Relaxed structures: Fm-3m Ni(100) on Pca21 ZrO2(110)

6 cells of Ni(100) on 1 of ZrO2(110), with [011] along [001]; the film is strained by +3.7% and −0.7% in the plane and −1.7% along its normal. The learned potential PET-MAD placed the film on the substrate, for up to three pairs of terminations. DFT then relaxed up to 6 Å on each side of the interface, with the rest of the substrate held and the rest of the film rigid, and the same atoms of each slab alone.

The interface (Ni42O40Zr20), relaxed in r2SCAN+rVV10:
102
Lattice="5.0854 0 0 0 7.3101 0 0 0 43.2" pbc="T T F"
O 3.441 0.464 7.196
O 1.215 3.359 7.164
O 3.852 3.262 7.371
Zr 5.019 1.582 7.645
Zr 0.037 4.946 7.612
O 0.856 6.869 7.705
O 3.312 5.369 8.525
Zr 2.553 3.383 8.949
Zr 2.57 7.21 8.961
O 1.28 1.692 9.273
O 3.845 1.618 9.393
O 0.772 4.556 9.386
O 3.262 3.972 10.815
O 1.264 6.861 10.766
O 3.811 6.755 10.93
Zr 0.03 1.262 11.081
Zr 5.068 5.088 11.225
O 0.712 3.098 11.68
O 3.252 1.59 12.132
Zr 2.551 6.93 12.644
Zr 2.551 3.395 12.769
O 1.272 5.247 12.895
O 0.709 0.697 12.99
O 3.814 5.114 13.023
O 1.272 3.077 14.441
O 3.252 0.184 14.473
O 3.814 2.944 14.568
Zr 0.008 4.796 14.695
Zr 0.008 1.261 14.82
O 0.709 6.601 15.332
O 3.252 5.098 15.784
Zr 2.551 3.129 16.296
Zr 2.551 6.904 16.421
O 1.272 1.446 16.547
O 0.709 4.205 16.642
O 3.814 1.312 16.675
O 3.252 3.693 18.125
O 1.272 6.585 18.093
O 3.814 6.452 18.221
Zr 0.008 0.994 18.347
Zr 0.008 4.769 18.472
O 0.709 2.799 18.984
O 3.248 1.291 19.416
Zr 2.545 6.625 19.921
Zr 2.565 3.11 20.045
O 1.275 4.951 20.191
O 0.717 0.402 20.294
O 3.821 4.829 20.333
O 1.293 2.776 21.715
O 3.284 7.17 21.744
O 3.834 2.654 21.797
Zr 0.011 4.48 22.047
Zr 5.081 0.972 22.125
O 0.721 6.297 22.637
O 3.316 4.791 23.174
Zr 2.533 2.824 23.493
Zr 2.514 6.666 23.618
O 1.267 1.145 23.761
O 3.757 1.056 23.9
O 0.773 3.847 23.922
Ni 1.12 1.128 25.716
Ni 3.7 1.164 25.79
Ni 1.033 3.664 25.779
Ni 3.586 3.624 25.97
Ni 1.113 6.042 25.984
Ni 3.609 6.021 26.02
Ni 2.345 2.378 27.502
Ni 4.932 2.373 27.507
Ni 2.364 7.289 27.545
Ni 4.929 7.288 27.545
Ni 2.327 4.8 27.589
Ni 4.919 4.805 27.587
Ni 1.101 1.173 29.244
Ni 3.642 1.17 29.234
Ni 3.636 3.588 29.242
Ni 3.638 6.043 29.245
Ni 1.093 3.587 29.256
Ni 1.095 6.046 29.256
Ni 2.368 2.382 30.945
Ni 4.91 2.382 30.945
Ni 2.368 4.819 30.945
Ni 4.91 4.819 30.945
Ni 2.368 7.256 30.945
Ni 4.91 7.256 30.945
Ni 1.097 1.164 32.651
Ni 3.639 1.164 32.651
Ni 1.097 3.601 32.651
Ni 3.639 3.601 32.651
Ni 1.097 6.037 32.651
Ni 3.639 6.037 32.651
Ni 2.368 2.382 34.357
Ni 4.91 2.382 34.357
Ni 2.368 4.819 34.357
Ni 4.91 4.819 34.357
Ni 2.368 7.256 34.357
Ni 4.91 7.256 34.357
Ni 1.097 1.164 36.063
Ni 3.639 1.164 36.063
Ni 1.097 3.601 36.063
Ni 3.639 3.601 36.063
Ni 1.097 6.037 36.063
Ni 3.639 6.037 36.063

The strained slab of Fm-3m Ni(100) alone (Ni42), relaxed in r2SCAN+rVV10:
42
Lattice="5.0854 0 0 0 7.3101 0 0 0 24" pbc="T T F"
Ni 1.108 1.161 6.936
Ni 3.651 1.161 6.936
Ni 1.108 3.598 6.936
Ni 3.651 3.598 6.936
Ni 1.108 6.035 6.936
Ni 3.651 6.035 6.936
Ni 2.379 2.38 8.574
Ni 4.922 2.38 8.574
Ni 2.379 4.816 8.574
Ni 4.922 4.816 8.574
Ni 2.379 7.253 8.574
Ni 4.922 7.253 8.574
Ni 1.108 1.161 10.298
Ni 3.651 1.161 10.298
Ni 1.108 3.598 10.298
Ni 3.651 3.598 10.298
Ni 1.108 6.035 10.298
Ni 3.651 6.035 10.298
Ni 2.379 2.38 12
Ni 4.922 2.38 12
Ni 2.379 4.816 12
Ni 4.922 4.816 12
Ni 2.379 7.253 12
Ni 4.922 7.253 12
Ni 1.108 1.161 13.706
Ni 3.651 1.161 13.706
Ni 1.108 3.598 13.706
Ni 3.651 3.598 13.706
Ni 1.108 6.035 13.706
Ni 3.651 6.035 13.706
Ni 2.379 2.38 15.412
Ni 4.922 2.38 15.412
Ni 2.379 4.816 15.412
Ni 4.922 4.816 15.412
Ni 2.379 7.253 15.412
Ni 4.922 7.253 15.412
Ni 1.108 1.161 17.118
Ni 3.651 1.161 17.118
Ni 1.108 3.598 17.118
Ni 3.651 3.598 17.118
Ni 1.108 6.035 17.118
Ni 3.651 6.035 17.118

The interface (Ni42O40Zr20), relaxed in r2SCAN+rVV10:
102
Lattice="5.0854 0 0 0 7.3101 0 0 0 43.2" pbc="T T F"
O 2.822 5.507 6.875
Zr 2.353 3.627 7.642
O 3.853 1.583 7.745
O 1.371 1.667 7.763
Zr 2.623 7.285 7.807
O 0.573 4.38 7.906
O 3.165 4.057 9.346
O 1.244 6.842 9.263
Zr 0.017 1.344 9.381
O 3.82 6.774 9.439
Zr 0.008 5.056 9.701
O 0.665 3.089 10.225
O 3.212 1.618 10.59
Zr 2.52 6.98 11.178
Zr 2.534 3.383 11.307
O 1.275 5.254 11.415
O 0.701 0.701 11.485
O 3.812 5.104 11.53
O 1.272 3.077 12.947
O 3.252 0.184 12.979
O 3.814 2.944 13.074
Zr 0.008 4.796 13.201
Zr 0.008 1.261 13.326
O 0.709 6.601 13.838
O 3.252 5.098 14.29
Zr 2.551 3.129 14.802
Zr 2.551 6.904 14.927
O 1.272 1.446 15.054
O 0.709 4.205 15.149
O 3.814 1.312 15.181
O 3.252 3.693 16.631
O 1.272 6.585 16.599
O 3.814 6.452 16.727
Zr 0.008 0.994 16.853
Zr 0.008 4.769 16.978
O 0.709 2.799 17.49
O 3.252 1.297 17.942
Zr 2.551 6.637 18.454
Zr 2.551 3.102 18.579
O 1.272 4.954 18.706
O 0.709 0.403 18.801
O 3.814 4.821 18.834
O 1.241 2.821 20.224
O 3.24 7.109 20.277
O 3.771 2.737 20.468
Zr 0.036 4.506 20.485
Zr 5.022 0.984 20.575
O 0.709 6.348 21.084
O 3.57 4.854 21.985
O 1.175 1.243 22.241
Zr 2.562 2.838 22.295
Zr 2.417 6.623 22.299
O 3.695 0.975 22.384
O 1.045 4.186 22.421
O 3.817 3.021 23.94
Zr 4.85 4.84 23.893
O 1.073 6.553 23.934
Zr 4.959 1.013 24.04
O 3.618 6.446 24.091
O 1.281 2.392 24.605
Ni 1.186 6.203 25.939
Ni 3.709 3.673 26.021
Ni 1.201 3.755 26.004
Ni 3.654 6.215 26.027
Ni 1.318 1.329 26.232
Ni 3.788 1.293 26.359
Ni 2.451 4.963 27.733
Ni 4.996 4.964 27.704
Ni 2.46 0.052 27.841
Ni 5.059 0.056 27.808
Ni 5.047 2.571 27.832
Ni 2.494 2.579 27.869
Ni 1.205 1.316 29.507
Ni 3.76 1.309 29.497
Ni 1.203 3.773 29.503
Ni 3.759 3.772 29.501
Ni 1.2 6.17 29.491
Ni 3.753 6.174 29.499
Ni 2.48 0.098 31.197
Ni 5.023 0.098 31.197
Ni 2.48 2.535 31.197
Ni 5.023 2.535 31.197
Ni 2.48 4.971 31.197
Ni 5.023 4.971 31.197
Ni 1.209 1.316 32.903
Ni 3.751 1.316 32.903
Ni 1.209 3.753 32.903
Ni 3.751 3.753 32.903
Ni 1.209 6.19 32.903
Ni 3.751 6.19 32.903
Ni 2.48 0.098 34.609
Ni 5.023 0.098 34.609
Ni 2.48 2.535 34.609
Ni 5.023 2.535 34.609
Ni 2.48 4.971 34.609
Ni 5.023 4.971 34.609
Ni 1.209 1.316 36.315
Ni 3.751 1.316 36.315
Ni 1.209 3.753 36.315
Ni 3.751 3.753 36.315
Ni 1.209 6.19 36.315
Ni 3.751 6.19 36.315
